Relaxed point defects in CaSiO3 (Pm-3m)

Each is one defect in a periodic cell, named by the atoms that it adds and removes. Nearby atoms may have rearranged, and its site needn't be the most stable one. Unless it was free, the lattice is the bulk crystal's, which may come from another functional.

One O vacancy (Ca16O47Si16, charge -2), relaxed in HSE06:
79
Lattice="7.1417 7.1417 0 7.1417 0 -7.1417 0 7.1417 -7.1417" pbc="T T T"
Ca 7.143 7.154 -14.271
O 5.523 7.035 -12.533
O 8.761 7.036 -12.532
Si 8.881 8.914 -12.505
O 12.312 10.709 -12.477
O 9.15 10.856 -12.518
Si 12.502 12.469 -12.495
Ca 7.137 7.235 -10.804
Ca 7.142 3.606 -10.681
O 5.493 5.365 -10.693
O 8.791 5.369 -10.693
Ca 3.608 7.146 -10.687
Ca 10.682 7.141 -10.684
O 12.308 8.946 -10.714
Ca 10.669 10.723 -10.705
O 9.163 8.903 -10.566
O 10.713 12.382 -9.051
O 1.897 7.124 -8.961
O 12.387 7.125 -8.962
O 7.145 8.802 -9.029
Si 12.5 8.932 -8.956
O 5.486 3.591 -8.921
O 8.799 3.591 -8.925
Si 5.371 5.371 -8.914
Si 8.915 5.371 -8.915
O 5.229 7.136 -8.875
O 9.057 7.136 -8.872
Si 5.335 8.928 -8.882
Si 8.95 8.926 -8.883
O 5.48 10.716 -8.917
O 8.806 10.716 -8.923
Si 8.909 12.481 -8.945
O 7.143 5.484 -8.788
O 7.143 12.624 -8.795
O 3.549 9.043 -8.715
O 10.735 9.043 -8.713
O 5.528 1.759 -7.246
O 8.754 1.759 -7.246
O 1.904 5.318 -7.159
O 12.381 5.318 -7.158
Ca 3.512 7.13 -7.153
Ca 10.771 7.127 -7.152
Ca 7.143 10.712 -7.187
Ca 7.147 3.496 -7.066
Ca 3.6 3.599 -7.143
Ca 10.679 3.594 -7.139
O 5.22 5.409 -7.147
O 9.062 5.403 -7.147
Ca 7.143 7.139 -7.145
O 5.5 8.945 -7.113
O 8.786 8.95 -7.112
O 7.141 5.257 -5.488
O 3.54 8.787 -5.501
O 10.745 8.787 -5.501
O 7.143 12.259 -5.466
Si 5.404 1.782 -5.381
O 5.128 3.714 -5.382
Si 1.783 5.329 -5.353
Si 5.335 5.399 -5.357
Si 8.948 5.399 -5.356
O 1.975 3.57 -5.332
O 5.495 7.169 -5.335
O 8.79 7.17 -5.339
Si 5.338 8.939 -5.344
Si 8.946 8.94 -5.343
O 3.55 5.561 -5.233
O 10.733 5.56 -5.232
O 7.142 9.087 -5.191
Ca 7.138 3.365 -3.777
O 1.977 1.802 -3.572
Ca 3.618 3.578 -3.561
O 5.485 5.359 -3.568
O 8.798 5.364 -3.568
Ca 7.142 7.099 -3.571
O 5.129 1.766 -3.422
O 7.141 8.824 -2.026
O 3.572 5.24 -1.909
Si 1.783 1.788 -1.813
Si 5.376 5.338 -1.801

One interstitial O atom (Ca16O49Si16), relaxed in r2SCAN with the lattice free:
81
Lattice="-7.147 -0.0462 -7.1181 7.147 0.0461 -7.1182 7.1007 -7.2374 0" pbc="T T T"
Si 5.381 -5.438 -12.464
Si 1.74 -2.037 -12.458
O 1.234 -0.401 -12.548
O -1.668 -0.041 -12.392
O 3.585 -5.508 -12.33
O 1.837 -3.735 -12.312
O 5.503 -5.363 -10.691
O 8.752 -5.448 -10.675
Ca 3.6 -3.636 -10.678
O 1.949 -1.754 -10.675
O 5.198 -1.839 -10.691
Ca -3.535 -0.024 -10.688
Ca 10.692 -7.195 -10.633
Ca 0.009 -0.008 -10.633
O 3.57 -5.454 -9.053
O 1.797 -3.628 -9.053
O 0.001 -1.834 -9.029
O -1.766 -0.015 -8.975
Si 1.781 -5.431 -8.879
Si 5.346 -5.424 -8.907
Si 8.904 -5.378 -8.922
O 5.35 -3.601 -8.859
Si -1.778 -1.837 -8.906
Si 1.797 -1.824 -8.922
Si 5.355 -1.778 -8.907
O 8.901 -7.22 -8.832
O -0.02 -5.443 -8.77
O 7.116 -5.421 -8.757
O -1.797 -3.647 -8.814
O -3.573 -1.852 -8.77
O 3.585 -1.781 -8.757
O 1.754 -7.266 -8.688
Ca -3.469 -0.038 -7.212
Ca 7.108 -7.234 -7.127
Ca 10.693 -7.206 -7.127
O 5.203 -5.484 -7.134
O 12.362 -5.462 -7.122
O 9.042 -5.296 -7.131
O 1.91 -5.177 -7.141
Ca -0.017 -3.613 -7.133
Ca 3.604 -3.564 -7.131
Ca 7.097 -3.638 -7.131
O 8.791 -2.025 -7.141
O 1.658 -1.907 -7.131
O -1.661 -1.74 -7.122
O 5.498 -1.718 -7.134
O 8.901 -7.22 -5.479
O 0.028 -5.414 -5.508
O 7.117 -5.434 -5.464
O -3.622 -1.88 -5.508
O 3.583 -1.768 -5.464
O 2.32 -6.847 -5.43
O -1.797 -3.647 -5.415
O 5.35 -3.601 -5.441
O 5.221 -7.207 -5.274
Si 5.311 -5.376 -5.338
Si 8.922 -5.448 -5.337
Si 1.813 -5.211 -5.34
Si -1.828 -1.811 -5.346
Si 1.779 -1.754 -5.338
Si 5.39 -1.826 -5.338
O 3.588 -5.141 -5.184
O 1.717 -3.513 -5.194
O 7.112 -2.061 -5.184
O -0.032 -1.741 -5.212
Ca 7.089 -7.224 -3.569
Ca -0.046 -3.612 -3.56
O 8.79 -5.577 -3.547
O 5.476 -5.344 -3.549
Ca 7.128 -3.66 -3.52
Ca 3.573 -3.542 -3.52
O 5.225 -1.858 -3.549
O 1.91 -1.625 -3.547
O 5.319 -7.233 -1.857
O 3.552 -5.414 -1.911
O 1.757 -3.62 -1.935
O -0.016 -1.795 -1.935
Si 5.332 -5.411 -1.788
Si 1.772 -1.817 -1.761
Ca 7.023 -7.21 -0.094
Ca 3.571 -3.635 -0.015

One interstitial H atom (Ca16HO48Si16, charge +1), loosely relaxed in r2SCAN:
81
Lattice="7.1417 7.1417 0 7.1417 0 -7.1417 0 7.1417 -7.1417" pbc="T T T"
O 7.112 8.783 -12.599
O 10.683 12.33 -12.562
Si 9.098 8.886 -12.492
Si 12.493 12.495 -12.495
O 7.145 5.529 -12.431
O 10.766 9.092 -12.391
Ca 7.145 3.586 -10.714
Ca 7.141 7.145 -10.686
O 5.443 8.941 -10.728
O 8.834 8.932 -10.738
Ca 10.723 10.735 -10.676
O 8.98 12.477 -10.711
O 12.41 12.499 -10.718
Ca 10.688 14.272 -10.69
Ca 7.133 10.77 -10.595
O 7.141 5.285 -9.026
O 10.71 8.847 -9.036
O 7.141 12.426 -8.957
O 3.57 5.439 -8.866
Si 5.349 5.372 -8.943
Si 8.933 5.372 -8.941
O 10.711 5.439 -8.857
O 5.444 7.146 -8.939
O 8.839 7.147 -8.933
Si 5.348 8.924 -8.93
Si 8.934 8.926 -8.93
Si 12.492 8.922 -8.922
O 7.142 9.017 -8.856
O 9.008 10.717 -8.921
O 12.416 10.716 -8.917
Si 8.931 12.507 -8.915
O 7.142 1.863 -8.797
Ca 7.131 3.661 -7.279
O 5.436 5.373 -7.15
Ca 3.603 7.114 -7.167
Ca 7.14 7.144 -7.164
Ca 10.686 7.124 -7.16
Ca 10.7 10.716 -7.158
O 8.844 5.365 -7.147
O 1.912 8.904 -7.117
O 5.271 8.92 -7.141
O 9.016 8.925 -7.143
O 12.364 8.911 -7.13
Ca 7.143 10.717 -7.14
O 5.411 12.511 -7.131
O 8.872 12.51 -7.133
Si 5.216 1.764 -5.354
H 7.22 2.596 -5.404
O 5.552 3.543 -5.378
O 8.703 3.519 -5.375
O 3.592 5.201 -5.421
Si 1.793 5.35 -5.353
Si 5.37 5.353 -5.356
Si 8.907 5.358 -5.357
O 7.145 8.793 -5.449
Si 5.389 8.933 -5.352
Si 8.905 8.933 -5.353
O 5.514 10.723 -5.362
O 8.776 10.72 -5.361
O 3.529 1.944 -5.252
O 7.141 5.5 -5.292
O 1.958 7.149 -5.347
O 5.223 7.146 -5.341
O 9.062 7.144 -5.346
O 12.33 7.149 -5.347
O 5.299 5.337 -3.564
O 1.874 5.357 -3.574
Ca 7.142 7.148 -3.56
O 5.477 8.939 -3.562
O 8.811 8.937 -3.563
Ca 3.563 3.588 -3.539
Ca 3.6 7.119 -3.543
O 3.568 1.706 -1.881
Si 1.789 1.783 -1.781
O 1.866 3.575 -1.771
O 5.273 3.573 -1.771
Si 5.351 5.363 -1.771
O 5.442 7.141 -1.794
O 8.84 7.144 -1.794
Ca 3.584 3.572 -0.021
Ca 7.142 7.118 -0.039

One interstitial H atom (Ca16HO48Si16, charge -1), loosely relaxed in r2SCAN:
81
Lattice="7.1417 7.1417 0 7.1417 0 -7.1417 0 7.1417 -7.1417" pbc="T T T"
Ca 10.701 10.661 -14.178
H 7.499 7.483 -12.517
Si 8.566 8.552 -12.507
Si 12.542 12.54 -12.509
O 7.209 5.406 -12.381
O 12.593 10.768 -12.417
O 8.765 8.925 -10.824
Ca 10.651 10.684 -10.845
O 5.28 5.497 -10.724
O 5.402 8.817 -10.695
O 9.028 12.486 -10.709
Ca 7.071 7.07 -10.59
O 8.921 7.142 -9.064
O 10.689 8.922 -9.096
O 12.436 10.735 -9.083
O 7.159 5.299 -9.027
Si 8.919 8.907 -8.97
Si 8.936 12.51 -8.951
Si 5.337 5.344 -8.933
Si 8.966 5.358 -8.929
O 12.505 7.161 -8.857
O 3.559 8.875 -8.935
Si 5.367 8.934 -8.928
O 7.161 8.939 -8.879
Si 12.502 8.971 -8.949
O 8.945 10.698 -8.935
O 7.141 1.855 -8.824
O 8.992 3.544 -8.759
O 3.564 5.415 -8.841
O 10.731 5.374 -8.806
O 5.405 7.131 -8.818
Ca 7.222 3.657 -7.153
O 5.458 5.24 -7.168
O 8.847 5.537 -7.176
Ca 10.731 7.164 -7.151
O 9.016 8.846 -7.172
O 5.356 9.026 -7.17
O 12.359 9.061 -7.191
Ca 7.161 10.711 -7.16
Ca 10.693 10.72 -7.189
O 5.493 12.421 -7.155
O 8.821 12.556 -7.178
Ca 3.609 7.167 -7.107
Ca 7.133 7.153 -7.132
O 1.776 8.743 -7.053
O 7.032 2.237 -5.463
O 9.004 3.727 -5.464
O 3.598 5.212 -5.512
O 10.776 5.447 -5.463
O 5.353 7.116 -5.457
O 12.547 7.213 -5.498
O 8.898 10.699 -5.463
Si 5.344 1.856 -5.381
Si 1.858 5.336 -5.353
Si 5.335 5.329 -5.369
Si 8.949 5.392 -5.38
Si 5.386 8.943 -5.359
O 7.158 8.906 -5.446
Si 8.934 8.936 -5.367
O 3.557 1.773 -5.286
O 7.12 5.366 -5.283
O 2.251 7.02 -5.255
O 8.921 7.16 -5.272
O 3.718 9.007 -5.293
O 5.236 3.593 -5.217
Ca 3.566 0.015 -3.578
O 1.718 1.892 -3.561
Ca 3.578 3.544 -3.554
Ca 0.011 3.581 -3.586
Ca 7.168 3.602 -3.623
O 5.254 5.458 -3.569
Ca 7.142 7.126 -3.605
Ca 3.659 7.2 -3.568
O 5.519 8.845 -3.563
O 1.918 5.2 -3.544
O 5.341 3.568 -1.889
O 7.135 5.342 -1.907
O 8.867 7.163 -1.875
Si 1.77 1.778 -1.763
Si 5.344 5.339 -1.803
Ca 7.075 7.076 -0.152

One interstitial He atom (Ca16HeO48Si16), relaxed in r2SCAN with the lattice free:
81
Lattice="-7.1643 0.0002 -7.1507 0 7.1638 -7.1509 0 -7.1635 -7.1505" pbc="T T T"
He -7.163 0.001 -19.302
O -5.493 -1.665 -17.891
O -5.498 1.664 -17.891
Ca -7.163 -0.001 -17.447
Si -5.351 -1.811 -16.082
Si -5.351 1.81 -16.082
O -7.163 -5.351 -16.014
O -7.163 -1.811 -15.976
O -5.381 -0.001 -15.964
O -1.773 0 -16.015
O -7.163 1.809 -15.972
O -7.163 5.35 -16.021
Ca -7.163 -3.576 -14.31
Ca -3.581 -3.581 -14.281
O -5.28 -1.889 -14.301
Ca -3.585 0 -14.321
O -5.275 1.888 -14.302
Ca -7.163 3.576 -14.31
Ca -3.581 3.582 -14.281
Ca -7.163 -0.002 -14.241
O -7.163 -5.282 -12.699
O -1.889 -0.001 -12.694
O -7.163 5.281 -12.693
O -7.163 -1.787 -12.596
O -5.355 -0.001 -12.603
O -7.163 1.786 -12.603
Si -5.38 -5.38 -12.537
Si -5.362 -1.801 -12.512
Si -1.782 -1.785 -12.537
Si -5.362 1.8 -12.512
Si -1.782 1.784 -12.537
Si -5.38 5.379 -12.537
O -3.583 -5.351 -12.422
O -5.366 -3.583 -12.423
O -1.795 -3.582 -12.423
O -3.578 -1.814 -12.428
O -3.579 1.813 -12.423
O -5.366 3.582 -12.424
O -1.795 3.581 -12.423
O -3.584 5.35 -12.429
Ca -7.163 -3.6 -10.75
Ca -3.564 -0.001 -10.761
Ca -7.163 3.598 -10.75
Ca -3.581 -3.582 -10.746
O -5.45 -1.707 -10.732
O -1.668 -1.665 -10.74
Ca -7.163 -0.002 -10.735
O -5.457 1.707 -10.732
O -1.663 1.664 -10.741
Ca -3.581 3.582 -10.747
O -3.587 -5.393 -9.053
O -5.355 -3.59 -9.052
O -1.807 -3.575 -9.052
O -3.574 1.77 -9.053
O -5.355 3.589 -9.052
O -1.806 3.574 -9.053
Si -1.793 -5.37 -8.953
Si -5.369 -1.795 -8.953
O -3.574 -1.772 -9.047
Si -5.369 1.794 -8.953
O -3.587 5.392 -9.047
Si -1.793 5.369 -8.953
Si -1.811 -1.812 -8.931
O -5.388 -0.001 -8.864
Si -1.811 1.81 -8.932
O -1.78 -0.001 -8.813
O -1.898 -5.267 -7.181
O -5.27 -1.898 -7.182
O -1.882 -1.889 -7.151
Ca -7.163 -0.002 -7.212
Ca -3.577 0 -7.17
O -5.263 1.897 -7.181
O -1.887 1.888 -7.151
O -1.892 5.266 -7.182
O -5.273 -0.001 -5.544
O -1.807 -0.001 -5.452
Si -1.8 -1.801 -5.362
Si -1.799 1.799 -5.362
O -1.712 -1.707 -3.581
Ca -3.597 -0.001 -3.61
O -1.705 1.706 -3.581

B in place of one Si atom (BCa16O48Si15, charge -1), loosely relaxed in r2SCAN:
80
Lattice="7.1417 7.1417 0 7.1417 0 -7.1417 0 7.1417 -7.1417" pbc="T T T"
Ca 7.261 7.291 -14.189
O 12.559 14.237 -12.59
Si 12.492 12.492 -12.526
O 9.106 10.644 -12.384
O 12.341 10.71 -12.417
B 9.499 9.377 -12.007
Ca 7.225 7.216 -10.894
O 9.099 8.902 -10.769
Ca 7.135 3.614 -10.706
O 5.45 5.431 -10.696
O 8.82 5.381 -10.701
Ca 3.592 7.133 -10.665
O 12.348 8.894 -10.708
Ca 10.85 10.857 -10.565
O 7.168 8.81 -9.067
O 5.461 3.596 -8.965
O 8.823 3.589 -9.036
Si 5.349 8.912 -8.953
O 5.479 10.699 -9.012
O 8.81 10.707 -9.04
O 10.719 12.434 -8.978
Si 8.916 5.343 -8.949
Si 5.398 5.397 -8.885
O 1.868 7.103 -8.923
O 12.357 7.128 -8.909
O 9.056 7.156 -8.894
Si 8.943 8.944 -8.899
Si 12.49 8.908 -8.932
Si 8.898 12.495 -8.922
O 7.158 5.469 -8.813
O 5.261 7.151 -8.828
O 10.692 9.065 -8.83
O 5.399 1.817 -7.188
O 12.352 5.25 -7.157
Ca 7.11 7.154 -7.166
Ca 7.116 10.74 -7.191
O 9.003 12.351 -7.175
Ca 7.212 3.445 -7.094
Ca 3.603 3.58 -7.118
O 5.291 5.321 -7.127
O 9.045 5.265 -7.122
Ca 10.741 7.108 -7.148
Ca 3.426 7.196 -7.074
O 5.432 9.004 -7.126
O 8.797 8.995 -7.145
O 7.174 5.206 -5.452
O 10.696 8.812 -5.468
O 7.096 12.318 -5.453
Si 5.333 1.773 -5.366
Si 1.772 5.316 -5.373
Si 5.346 5.334 -5.369
O 1.704 6.966 -5.428
O 8.794 7.15 -5.43
O 5.438 7.16 -5.393
O 3.536 8.866 -5.407
Si 8.921 8.93 -5.358
O 6.991 1.86 -5.3
O 1.888 3.551 -5.292
O 5.213 3.572 -5.318
O 3.595 5.405 -5.281
Si 8.941 5.399 -5.344
Si 5.378 8.949 -5.332
O 10.692 5.469 -5.237
O 7.129 9.041 -5.24
Ca 7.13 3.512 -3.656
O 1.882 1.714 -3.587
O 5.228 1.697 -3.568
Ca 3.575 3.553 -3.566
O 5.465 5.391 -3.588
O 8.827 5.397 -3.584
Ca 3.532 7.077 -3.619
Ca 7.123 7.13 -3.562
O 3.568 5.243 -1.903
O 7.1 8.828 -1.946
Si 1.774 1.787 -1.826
O 3.598 1.879 -1.755
Si 5.358 5.354 -1.788
O 7.121 5.469 -1.672
O 1.72 1.832 -0.174
Ca 3.517 3.494 -0.03

B in place of one Si atom (BCa16O48Si15, charge +1), loosely relaxed in r2SCAN:
80
Lattice="7.1417 7.1417 0 7.1417 0 -7.1417 0 7.1417 -7.1417" pbc="T T T"
O 5.52 7.122 -12.542
O 8.181 8.222 -12.452
O 12.35 10.673 -12.492
Si 12.496 12.481 -12.53
O 9.133 10.6 -12.424
B 9.315 9.195 -12.04
O 8.843 5.603 -10.883
O 5.425 5.357 -10.712
Ca 3.589 7.111 -10.698
Ca 7.087 7.128 -10.659
O 12.31 8.934 -10.706
Ca 7.17 10.724 -10.656
Ca 14.215 10.711 -10.719
O 8.884 12.42 -10.709
O 9.186 9.059 -10.58
Ca 10.806 10.814 -10.615
Si 5.355 8.91 -8.962
O 7.163 8.871 -9.027
O 8.981 14.234 -9.007
O 5.433 3.583 -8.914
Si 5.386 5.356 -8.889
O 7.17 5.433 -8.88
Si 8.942 5.355 -8.931
O 5.322 7.13 -8.925
O 9.02 7.127 -8.898
O 12.436 7.107 -8.935
Si 8.976 8.937 -8.855
Si 12.5 8.903 -8.929
O 5.434 10.684 -8.939
Si 8.928 12.506 -8.933
O 10.724 12.453 -8.933
O 8.889 10.759 -8.759
O 7.15 12.539 -8.841
O 10.74 8.981 -8.701
O 5.524 1.761 -7.161
Ca 7.234 3.499 -7.169
Ca 3.631 3.583 -7.151
O 12.396 5.303 -7.151
Ca 10.721 7.066 -7.162
Ca 3.546 7.209 -7.207
Ca 3.51 10.575 -7.156
Ca 7.071 10.662 -7.158
O 9.026 5.215 -7.144
O 5.325 5.37 -7.123
Ca 7.124 7.112 -7.14
O 5.38 8.892 -7.123
O 8.782 8.888 -7.118
O 1.85 5.551 -7.021
O 10.706 8.757 -5.503
O 7.149 12.364 -5.456
Si 5.281 1.729 -5.392
O 5.24 3.53 -5.371
Si 1.793 5.132 -5.368
O 7.177 5.173 -5.419
Si 5.378 5.327 -5.358
O 8.806 7.074 -5.39
O 3.453 8.675 -5.381
Si 8.912 8.837 -5.374
O 7.071 2.051 -5.26
O 1.906 3.485 -5.349
Si 8.953 5.299 -5.348
O 3.557 5.452 -5.293
O 10.723 5.463 -5.279
O 5.462 7.117 -5.318
Si 5.346 8.892 -5.323
O 7.119 8.999 -5.242
O 5.276 1.732 -3.608
Ca 3.633 3.533 -3.555
O 5.451 5.311 -3.574
Ca 7.148 7.085 -3.585
O 9.048 8.845 -3.633
Ca 3.616 7.096 -3.528
O 1.718 3.644 -2.062
O 7.104 8.854 -2.024
Si 1.775 1.787 -1.914
O 3.567 5.274 -1.904
O 3.612 1.832 -1.81
Si 5.36 5.329 -1.775
O 1.716 1.866 -0.287
Ca 0.075 0.06 -0.086

B in place of one Si atom (BCa16O48Si15, atomic moments summing to 0.9 μB), loosely relaxed in r2SCAN:
80
Lattice="7.1417 7.1417 0 7.1417 0 -7.1417 0 7.1417 -7.1417" pbc="T T T"
O 8.677 7.797 -12.471
O 12.444 10.712 -12.478
Si 12.492 12.492 -12.528
O 12.562 14.245 -12.55
O 9.073 10.538 -12.446
O 10.698 12.541 -12.405
B 9.331 9.066 -12.077
O 8.816 5.51 -10.807
Ca 7.129 7.191 -10.765
O 5.445 5.376 -10.722
Ca 10.725 7.12 -10.666
O 12.339 8.939 -10.689
Ca 7.18 10.67 -10.724
Ca 14.223 10.731 -10.704
Ca 10.783 10.785 -10.656
Ca 10.724 14.241 -10.704
O 9.169 9.049 -10.6
O 7.155 8.843 -9.065
Si 5.351 8.915 -8.956
O 5.469 10.697 -8.956
O 10.713 12.419 -8.989
O 9.012 14.24 -9.004
O 5.442 3.591 -8.915
Si 8.92 5.349 -8.95
Si 5.376 5.37 -8.898
O 7.15 5.452 -8.85
O 5.279 7.138 -8.919
O 9.028 7.128 -8.896
O 12.403 7.115 -8.934
Si 8.958 8.938 -8.873
Si 12.501 8.911 -8.923
Si 8.917 12.504 -8.922
O 8.843 10.747 -8.797
O 7.144 12.589 -8.813
O 10.721 9.002 -8.724
O 5.485 1.773 -7.175
Ca 3.608 3.593 -7.17
O 12.379 5.292 -7.15
Ca 7.12 7.113 -7.155
Ca 10.72 7.068 -7.165
Ca 3.494 7.246 -7.157
Ca 7.083 10.702 -7.158
Ca 7.255 0.125 -7.131
Ca 7.237 3.45 -7.108
O 9.026 5.222 -7.141
O 5.262 5.391 -7.125
O 1.887 5.477 -7.064
O 5.439 8.917 -7.124
O 8.754 8.904 -7.127
Ca 3.509 10.599 -7.128
O 7.161 5.168 -5.451
O 10.687 8.779 -5.529
O 7.183 12.46 -5.472
Si 5.275 1.749 -5.385
O 5.156 3.582 -5.372
Si 1.794 5.178 -5.355
Si 5.365 5.349 -5.364
Si 8.934 5.285 -5.354
O 8.808 7.075 -5.391
O 3.599 8.81 -5.387
Si 8.916 8.854 -5.375
O 1.901 3.514 -5.349
O 3.517 5.532 -5.259
O 5.487 7.125 -5.322
Si 5.376 8.91 -5.318
O 6.959 1.949 -5.239
O 7.139 9.003 -5.215
O 1.931 1.716 -3.627
O 5.194 1.741 -3.59
O 5.459 5.328 -3.582
O 8.838 5.275 -3.578
Ca 7.149 7.088 -3.565
Ca 3.612 3.547 -3.542
O 1.697 3.626 -2.022
O 7.112 8.844 -2.007
Si 1.779 1.798 -1.9
O 3.566 5.262 -1.905
O 3.609 1.876 -1.756
Si 5.366 5.339 -1.78
O 1.712 1.864 -0.271

One interstitial H atom (Ca9HO27Si9, net moment 1 μB), relaxed in r2SCAN with the lattice free:
46
Lattice="-7.1635 3.582 -0.0006 -3.5822 0.0003 -7.1637 0.0001 -7.1645 3.5821" pbc="T T T"
O -3.558 -1.87 -5.384
Si -5.35 -1.776 -5.388
O -8.897 0.013 -5.392
O -5.434 0.014 -5.395
H -3.551 0.025 -5.388
Si -8.931 1.81 -5.389
O -7.143 1.81 -5.389
O -5.343 -5.355 -3.599
Ca -7.147 -3.559 -3.592
Ca -3.561 -3.562 -3.598
O -8.938 -1.778 -3.603
O -5.348 -1.763 -3.593
Ca -7.138 0.018 -3.604
O -8.942 1.813 -3.597
Ca -3.56 0.014 -3.433
Si -5.354 -5.352 -1.807
O -3.563 -5.251 -1.811
O -8.848 -3.555 -1.801
O -5.391 -3.555 -1.804
Si -8.934 -1.763 -1.808
Si -5.365 -1.777 -1.799
O -3.562 -1.786 -1.794
Si -1.768 -1.791 -1.807
O -7.142 -1.738 -1.804
O -8.913 0.026 -1.811
O -5.342 0.023 -1.791
O -1.771 0.02 -1.807
O -7.139 1.812 -1.825
Si -5.352 1.811 -1.807
O -5.338 -5.365 -0.016
O -1.784 -5.35 -0.013
Ca -7.148 -3.562 -0.037
Ca -3.564 -3.562 -0.018
O -5.351 -1.771 -0.016
O -1.757 -1.774 -0.019
Ca -7.139 0.021 -0.014
Ca -3.555 0.02 0.005
O -5.365 1.824 -0.016
O -3.564 -5.353 1.793
Si -1.772 -5.333 1.776
O -5.361 -3.564 1.76
O -1.79 -3.567 1.779
O -7.142 -1.757 1.762
Si -5.338 -1.765 1.768
O -3.561 -1.802 1.772
Ca -7.145 -3.557 3.402

N in place of one O atom (Ca16NO47Si16, charge -1), loosely relaxed in r2SCAN:
80
Lattice="7.1417 7.1417 0 7.1417 0 -7.1417 0 7.1417 -7.1417" pbc="T T T"
Ca 7.142 7.155 -14.258
N 7.141 8.833 -12.576
O 10.72 12.388 -12.608
Si 8.865 8.911 -12.507
Si 12.496 12.495 -12.497
O 7.142 5.464 -12.385
O 10.726 9.014 -12.409
Ca 7.141 10.656 -10.761
Ca 7.141 7.173 -10.736
O 5.391 8.924 -10.686
O 8.892 8.919 -10.689
Ca 10.703 10.69 -10.724
O 9.043 12.498 -10.708
O 12.386 12.48 -10.709
O 7.141 12.357 -9.051
O 7.141 5.234 -9.03
O 3.564 8.799 -9.017
O 10.72 8.799 -9.017
Si 5.358 5.347 -8.928
Si 8.924 5.344 -8.926
O 5.471 7.131 -8.927
O 8.813 7.128 -8.924
Si 5.348 8.919 -8.931
Si 8.936 8.916 -8.934
Si 12.496 8.919 -8.917
O 7.142 9.031 -8.852
O 9.05 10.703 -8.92
O 12.379 10.707 -8.929
Si 8.922 12.485 -8.926
O 7.142 1.894 -8.818
O 3.568 5.465 -8.816
O 10.714 5.465 -8.816
O 1.929 8.921 -7.162
O 12.355 8.916 -7.159
Ca 7.141 3.539 -7.098
O 8.82 5.346 -7.142
O 5.463 5.352 -7.144
Ca 3.57 7.141 -7.13
Ca 7.142 7.124 -7.147
Ca 10.712 7.141 -7.13
O 5.27 8.913 -7.145
O 9.013 8.918 -7.148
Ca 3.565 10.695 -7.131
Ca 7.142 10.706 -7.15
Ca 10.717 10.695 -7.131
O 5.476 12.49 -7.144
O 8.808 12.486 -7.142
O 3.563 5.246 -5.466
O 7.141 8.812 -5.454
Si 5.417 1.765 -5.362
O 5.4 3.585 -5.355
O 8.884 3.589 -5.351
Si 5.347 5.34 -5.356
Si 8.937 5.344 -5.354
Si 1.787 5.357 -5.354
O 1.937 7.116 -5.356
O 5.261 7.125 -5.354
O 9.022 7.129 -5.359
O 12.346 7.111 -5.352
Si 5.351 8.916 -5.353
Si 8.932 8.92 -5.357
O 5.473 10.703 -5.36
O 8.811 10.707 -5.354
O 3.556 1.872 -5.267
O 7.142 5.43 -5.248
Ca 3.581 3.549 -3.583
O 1.897 5.344 -3.566
O 5.24 5.352 -3.568
Ca 3.566 7.141 -3.578
Ca 7.142 7.122 -3.569
Ca 10.718 7.14 -3.578
O 5.464 8.919 -3.566
O 8.819 8.915 -3.569
Ca 7.141 10.707 -3.568
Si 1.787 1.774 -1.778
O 1.905 3.562 -1.793
O 5.233 3.565 -1.773
Si 5.361 5.347 -1.786
O 5.482 7.132 -1.788
O 8.8 7.128 -1.784

N in place of one O atom (Ca16NO47Si16, charge +1, atomic moments summing to 1.6 μB), loosely relaxed in r2SCAN:
80
Lattice="7.1417 7.1417 0 7.1417 0 -7.1417 0 7.1417 -7.1417" pbc="T T T"
O 5.447 7.149 -12.464
O 8.839 7.154 -12.541
Si 9.006 8.929 -12.498
O 12.413 10.711 -12.527
Si 12.501 12.489 -12.499
O 9.006 10.709 -12.447
O 5.423 5.328 -10.712
O 8.868 5.399 -10.715
Ca 7.141 7.097 -10.664
O 8.987 8.886 -10.717
O 12.433 8.951 -10.717
Ca 10.726 10.72 -10.701
Ca 10.702 14.274 -10.699
O 8.845 3.574 -8.975
O 5.269 7.143 -8.959
O 7.142 8.843 -8.989
O 8.853 10.715 -8.964
O 10.716 12.417 -8.99
O 5.439 3.569 -8.905
Si 5.353 5.356 -8.929
O 7.145 5.444 -8.857
Si 8.937 5.357 -8.929
O 1.875 7.143 -8.878
O 9.017 7.14 -8.889
O 12.414 7.142 -8.95
Si 5.361 8.929 -8.917
Si 8.925 8.928 -8.918
Si 12.502 8.927 -8.937
O 10.714 9.01 -8.861
O 5.439 10.713 -8.896
Si 8.937 12.501 -8.925
Ca 7.143 3.625 -7.194
Ca 3.589 7.132 -7.153
Ca 10.702 7.129 -7.152
Ca 10.705 10.723 -7.15
O 5.431 1.76 -7.132
O 8.858 1.841 -7.137
O 1.852 5.321 -7.14
O 9 5.311 -7.14
O 5.287 5.382 -7.146
O 12.435 5.39 -7.143
Ca 7.143 7.147 -7.143
O 5.426 8.899 -7.139
O 8.863 8.968 -7.142
Ca 7.144 10.714 -7.144
Si 5.283 1.787 -5.357
O 5.278 3.569 -5.383
Si 1.784 5.347 -5.357
O 7.142 5.275 -5.421
Si 5.36 5.368 -5.359
Si 8.924 5.368 -5.356
O 8.84 7.145 -5.401
O 3.582 8.842 -5.424
O 10.708 8.84 -5.422
Si 5.371 8.927 -5.357
Si 8.92 8.927 -5.358
O 7.143 12.416 -5.419
N 7.145 1.844 -5.316
O 1.877 3.568 -5.317
O 3.57 5.445 -5.296
O 10.714 5.442 -5.292
O 5.448 7.143 -5.334
O 7.146 9.013 -5.292
O 1.854 1.742 -3.574
O 5.304 1.821 -3.578
Ca 0.001 3.573 -3.573
Ca 3.565 3.58 -3.561
O 5.415 5.335 -3.572
O 8.869 5.404 -3.571
Ca 3.583 7.133 -3.557
Ca 7.143 7.146 -3.575
Ca 7.143 3.628 -3.522
O 7.142 8.844 -1.85
Si 1.783 1.787 -1.797
O 3.575 5.275 -1.848
Si 5.354 5.358 -1.786
O 3.57 1.873 -1.723
O 7.145 5.431 -1.736
Ca 3.587 3.583 -0.009
Ca 7.142 7.109 -0.038
